Relaxed surfaces of AlInPd3Pt (Pmn21)

Miller indices refer to the conventional cell with roughly a = 4.1 Å, b = 5.6 Å, c = 8.1 Å. A slab's termination, or an adsorbate's site, needn't be the most stable one. Unless it was free, the lattice is the bulk crystal's, which may come from another functional.

A (120) slab with O added as an adsorbate (Al8In8OPd24Pt8), relaxed in RPBE with the first 24 atoms held:
49
Lattice="8.1807 0 0 0 10.1694 0 0 0 22.2113" pbc="T T F"
In 4.939 6.573 5.814
Pd 5.854 3.988 6.062
Pd 6.42 9.31 6.052
Pt 4.67 1.446 6.236
Al 7.286 1.554 6.211
Pd 7.635 6.261 6.324
In 0.892 8.593 6.432
Pd 3.569 8.843 6.434
Pd 1.804 1.08 6.557
Pt 0.504 3.654 6.628
Al 3.143 3.511 6.72
Pd 2.336 6.07 6.704
Pd 5.948 7.484 8.303
Pd 6.327 2.54 8.377
Pt 4.608 4.98 8.385
In 4.938 10.022 8.412
Al 7.32 4.978 8.451
Pd 7.655 9.848 8.572
Pd 3.499 2.112 8.874
Al 3.237 7.127 8.93
In 0.805 1.982 8.953
Pd 1.846 4.567 8.999
Pt 0.563 7.172 8.976
Pd 2.277 9.58 9.053
Pd 5.943 0.869 10.697
Pd 6.338 6.004 10.653
Pt 4.647 8.428 10.744
Pd 7.604 3.315 10.837
In 4.902 3.474 10.792
Al 7.309 8.462 10.782
Pd 3.533 5.798 11.089
Pt 0.509 0.44 11.289
Al 3.211 0.448 11.277
In 0.838 5.567 11.328
Pd 2.292 2.929 11.385
Pd 1.843 8.125 11.384
Al 7.302 1.866 12.974
Pd 6.393 9.529 13.006
Pt 4.609 1.725 13.06
Pd 6.135 4.194 13.162
Pd 7.549 6.852 13.169
In 4.885 6.882 13.364
Pd 3.537 9.274 13.392
Pt 0.702 3.935 13.496
Pd 1.806 1.38 13.637
Pd 2.132 6.476 13.668
Al 3.204 3.75 13.772
In 0.822 9.023 13.907
O 4.235 5.013 14.421

A (120) slab with O added as an adsorbate (Al8In8OPd24Pt8), relaxed in RPBE with the first 24 atoms held:
49
Lattice="8.1807 0 0 0 10.1694 0 0 0 22.2113" pbc="T T F"
In 4.939 6.573 5.814
Pd 5.854 3.988 6.062
Pd 6.42 9.31 6.052
Pt 4.67 1.446 6.236
Al 7.286 1.554 6.211
Pd 7.635 6.261 6.324
In 0.892 8.593 6.432
Pd 3.569 8.843 6.434
Pd 1.804 1.08 6.557
Pt 0.504 3.654 6.628
Al 3.143 3.511 6.72
Pd 2.336 6.07 6.704
Pd 5.948 7.484 8.303
Pd 6.327 2.54 8.377
Pt 4.608 4.98 8.385
In 4.938 10.022 8.412
Al 7.32 4.978 8.451
Pd 7.655 9.848 8.572
Pd 3.499 2.112 8.874
Al 3.237 7.127 8.93
In 0.805 1.982 8.953
Pd 1.846 4.567 8.999
Pt 0.563 7.172 8.976
Pd 2.277 9.58 9.053
Pd 6.373 6.02 10.637
Pd 5.941 0.864 10.692
In 4.893 3.45 10.747
Pt 4.644 8.431 10.738
Pd 7.599 3.331 10.848
Al 7.316 8.474 10.792
Pd 3.567 5.757 11.157
Pt 0.509 0.466 11.293
Al 3.203 0.46 11.26
In 0.87 5.562 11.34
Pd 2.268 2.952 11.41
Pd 1.842 8.122 11.384
Al 7.226 1.923 12.97
Pd 6.402 9.558 13.01
Pt 4.602 1.72 13.069
Pd 5.893 4.369 13.102
Pd 7.569 6.857 13.161
In 4.909 6.998 13.299
Pd 3.514 9.33 13.381
Pt 0.473 3.943 13.514
Pd 1.732 1.404 13.631
Al 3.4 3.828 13.637
Pd 2.224 6.532 13.696
In 0.825 9.033 13.902
O 2.175 4.505 14.708

A (120) slab with CO added as an adsorbate (Al8CIn8OPd24Pt8), relaxed in RPBE with the first 24 atoms held:
50
Lattice="8.1807 0 0 0 10.1694 0 0 0 22.2113" pbc="T T F"
In 4.939 6.573 5.814
Pd 5.854 3.988 6.062
Pd 6.42 9.31 6.052
Pt 4.67 1.446 6.236
Al 7.286 1.554 6.211
Pd 7.635 6.261 6.324
In 0.892 8.593 6.432
Pd 3.569 8.843 6.434
Pd 1.804 1.08 6.557
Pt 0.504 3.654 6.628
Al 3.143 3.511 6.72
Pd 2.336 6.07 6.704
Pd 5.948 7.484 8.303
Pd 6.327 2.54 8.377
Pt 4.608 4.98 8.385
In 4.938 10.022 8.412
Al 7.32 4.978 8.451
Pd 7.655 9.848 8.572
Pd 3.499 2.112 8.874
Al 3.237 7.127 8.93
In 0.805 1.982 8.953
Pd 1.846 4.567 8.999
Pt 0.563 7.172 8.976
Pd 2.277 9.58 9.053
Pd 5.936 0.858 10.707
In 4.901 3.446 10.745
Pd 6.381 6.015 10.653
Pt 4.65 8.427 10.732
Al 7.328 8.478 10.788
Pd 7.601 3.313 10.874
Pd 3.573 5.758 11.127
Pt 0.521 0.465 11.306
Al 3.225 0.459 11.258
In 0.857 5.56 11.307
Pd 2.209 2.962 11.355
Pd 1.84 8.114 11.409
Al 7.213 1.884 12.963
Pd 6.433 9.53 13.012
Pt 4.608 1.753 13.078
Pd 5.888 4.362 13.13
Pd 7.669 6.853 13.189
In 4.997 7.008 13.274
Al 3.309 3.906 13.443
Pd 3.563 9.315 13.374
Pd 1.833 1.4 13.602
Pt 0.604 3.926 13.607
Pd 2.37 6.301 13.636
In 0.871 9.053 13.913
C 0.198 4.316 15.398
O 8.157 4.512 16.519

A (120) slab with CO added as an adsorbate (Al8CIn8OPd24Pt8), relaxed in RPBE with the first 24 atoms held:
50
Lattice="8.1807 0 0 0 10.1694 0 0 0 22.2113" pbc="T T F"
In 4.939 6.573 5.814
Pd 5.854 3.988 6.062
Pd 6.42 9.31 6.052
Pt 4.67 1.446 6.236
Al 7.286 1.554 6.211
Pd 7.635 6.261 6.324
In 0.892 8.593 6.432
Pd 3.569 8.843 6.434
Pd 1.804 1.08 6.557
Pt 0.504 3.654 6.628
Al 3.143 3.511 6.72
Pd 2.336 6.07 6.704
Pd 5.948 7.484 8.303
Pd 6.327 2.54 8.377
Pt 4.608 4.98 8.385
In 4.938 10.022 8.412
Al 7.32 4.978 8.451
Pd 7.655 9.848 8.572
Pd 3.499 2.112 8.874
Al 3.237 7.127 8.93
In 0.805 1.982 8.953
Pd 1.846 4.567 8.999
Pt 0.563 7.172 8.976
Pd 2.277 9.58 9.053
Pd 5.949 0.851 10.723
Pd 6.395 6.036 10.688
Pt 4.65 8.421 10.731
Al 7.31 8.506 10.716
Pd 7.602 3.323 10.849
In 4.906 3.443 10.754
Pd 3.562 5.743 11.118
Pt 0.535 0.447 11.306
Al 3.238 0.452 11.256
Pd 2.222 2.93 11.346
In 0.833 5.592 11.339
Pd 1.853 8.105 11.395
Al 7.236 1.87 12.97
Pd 6.493 9.43 12.981
Pt 4.615 1.71 13.089
Pd 5.874 4.293 13.165
In 5.039 6.985 13.238
Pd 3.566 9.298 13.366
Al 3.289 3.84 13.48
Pd 1.791 1.409 13.615
Pt 0.629 3.94 13.576
Pd 2.418 6.28 13.648
Pd 7.706 6.598 13.573
In 0.888 8.981 13.9
C 8.156 5.105 15.039
O 7.975 5.196 16.199
